Relaxed structures from a DFT study of these cases:
- Hf in place of one Cu atom in the top plane of the Cu(111) surface
- Hf in place of one Cu atom 2.1 Å below the Cu(111) surface
- Hf in place of one Cu atom 4.1 Å below the Cu(111) surface

They can include metastable forms, forms that only their symmetry keeps from distorting, and reference structures, such as a clean host or a free molecule. Many lattices were held, and may come from another functional. Learned potentials proposed many of the starting structures, and made any amorphous part.

A slab (53 Cu and 1 Hf atoms), relaxed in rev-vdW-DF2 with the first 18 atoms held:
54
Lattice="7.6515 0 0 -3.8258 6.6264 0 0 0 23.9" pbc="T T F"
Cu 0 0 5.5
Cu 2.55 0 5.5
Cu 5.101 0 5.5
Cu -1.275 2.209 5.5
Cu 1.275 2.209 5.5
Cu 3.826 2.209 5.5
Cu -2.55 4.418 5.5
Cu 0 4.418 5.5
Cu 2.55 4.418 5.5
Cu 0 1.472 7.583
Cu 2.551 1.472 7.583
Cu 5.101 1.472 7.583
Cu -1.275 3.681 7.583
Cu 1.275 3.681 7.583
Cu 3.826 3.681 7.583
Cu -2.551 5.89 7.583
Cu 0 5.89 7.583
Cu 2.55 5.89 7.583
Cu 1.275 0.736 9.652
Cu 3.826 0.737 9.665
Cu 6.374 0.737 9.666
Cu -0.002 2.945 9.665
Cu 2.551 2.945 9.665
Cu 5.1 2.945 9.665
Cu -1.276 5.152 9.665
Cu 1.274 5.153 9.669
Cu 3.826 5.152 9.666
Cu 0 0 11.73
Cu 2.549 -0.001 11.729
Cu 1.274 2.208 11.729
Cu 3.828 2.21 11.748
Cu 6.371 2.211 11.748
Cu 5.1 4.411 11.749
Cu 1.273 6.625 11.75
Cu -0.001 4.417 11.75
Cu 2.548 4.416 11.75
Cu 0.003 1.468 13.809
Cu 2.542 1.467 13.809
Cu 5.097 1.474 13.839
Cu -1.281 3.678 13.839
Cu 3.825 3.677 13.839
Cu -2.553 5.894 13.809
Cu 1.273 3.686 13.851
Cu 0.003 5.885 13.851
Cu 2.542 5.885 13.85
Cu 1.271 0.734 15.902
Cu 3.801 0.774 15.912
Cu 6.391 0.774 15.911
Cu -0.032 2.904 15.912
Cu 2.571 2.904 15.912
Cu 5.096 2.942 15.942
Cu -1.326 5.147 15.912
Cu 3.866 5.147 15.911
Hf 1.271 5.151 16.191

A slab (53 Cu and 1 Hf atoms), relaxed in rev-vdW-DF2 with the first 18 atoms held:
54
Lattice="7.6515 0 0 -3.8258 6.6264 0 0 0 23.9" pbc="T T F"
Cu 0 0 5.5
Cu 2.55 0 5.5
Cu 5.101 0 5.5
Cu -1.275 2.209 5.5
Cu 1.275 2.209 5.5
Cu 3.826 2.209 5.5
Cu -2.55 4.418 5.5
Cu 0 4.418 5.5
Cu 2.55 4.418 5.5
Cu 0 1.472 7.583
Cu 2.551 1.472 7.583
Cu 5.101 1.472 7.583
Cu -1.275 3.681 7.583
Cu 1.275 3.681 7.583
Cu 3.826 3.681 7.583
Cu -2.551 5.89 7.583
Cu 0 5.89 7.583
Cu 2.55 5.89 7.583
Cu 1.271 0.74 9.652
Cu 3.826 0.737 9.67
Cu 6.381 0.74 9.653
Cu 0 2.94 9.652
Cu 2.555 2.948 9.674
Cu 5.096 2.948 9.674
Cu 3.826 5.149 9.674
Cu -1.275 5.153 9.67
Cu 1.275 5.153 9.67
Cu 0 0.004 11.74
Cu 2.536 0.008 11.74
Cu 5.115 0.008 11.74
Cu -1.273 2.208 11.739
Cu 1.273 2.208 11.739
Cu 0 4.401 11.74
Cu 3.826 2.207 11.769
Cu -2.549 4.418 11.769
Cu 2.549 4.418 11.769
Cu 0 1.476 13.841
Cu 2.535 1.518 13.862
Cu 5.116 1.518 13.862
Cu -1.308 3.646 13.861
Cu 1.308 3.646 13.861
Cu 3.826 3.682 13.867
Cu -2.598 5.883 13.862
Cu 2.598 5.883 13.862
Hf 0 5.89 14.036
Cu 1.285 0.735 15.904
Cu 6.367 0.735 15.904
Cu 0 2.963 15.903
Cu 2.564 2.957 15.966
Cu 5.088 2.957 15.966
Cu 3.826 5.143 15.966
Cu 3.826 0.779 16.165
Cu -1.31 5.139 16.168
Cu 1.31 5.139 16.168

A slab (53 Cu and 1 Hf atoms), relaxed in rev-vdW-DF2 with the first 18 atoms held:
54
Lattice="7.6515 0 0 -3.8258 6.6264 0 0 0 23.9" pbc="T T F"
Cu 0 0 5.5
Cu 2.55 0 5.5
Cu 5.101 0 5.5
Cu -1.275 2.209 5.5
Cu 1.275 2.209 5.5
Cu 3.826 2.209 5.5
Cu -2.55 4.418 5.5
Cu 0 4.418 5.5
Cu 2.55 4.418 5.5
Cu 0 1.472 7.583
Cu 2.551 1.472 7.583
Cu 5.101 1.472 7.583
Cu -1.275 3.681 7.583
Cu 1.275 3.681 7.583
Cu 3.826 3.681 7.583
Cu -2.551 5.89 7.583
Cu 0 5.89 7.583
Cu 2.55 5.89 7.583
Cu 0 2.916 9.65
Cu -1.301 5.169 9.65
Cu 1.301 5.169 9.65
Cu 1.279 0.739 9.675
Cu 3.826 0.732 9.697
Cu 6.373 0.739 9.675
Cu 2.546 2.948 9.697
Cu 5.105 2.948 9.697
Cu 3.826 5.15 9.675
Cu 0 0 11.779
Cu 2.531 0.045 11.804
Cu 5.122 0.045 11.804
Cu 1.304 2.17 11.804
Cu 3.826 2.209 11.802
Cu 6.349 2.17 11.804
Cu 2.599 4.414 11.804
Cu 5.053 4.414 11.804
Hf 0 4.418 11.854
Cu 0.001 1.484 13.896
Cu 2.56 1.478 13.936
Cu 5.093 1.478 13.936
Cu 3.826 3.672 13.936
Cu -2.54 5.885 13.896
Cu 2.542 5.885 13.896
Cu -1.313 3.66 14.014
Cu 1.314 3.66 14.014
Cu 0.001 5.935 14.014
Cu 1.274 0.736 15.967
Cu 3.826 0.744 16.047
Cu 6.379 0.736 15.967
Cu 0.001 2.937 16.038
Cu 2.558 2.942 16.047
Cu 5.095 2.942 16.047
Cu -1.282 5.159 16.038
Cu 1.283 5.159 16.038
Cu 3.826 5.157 15.967
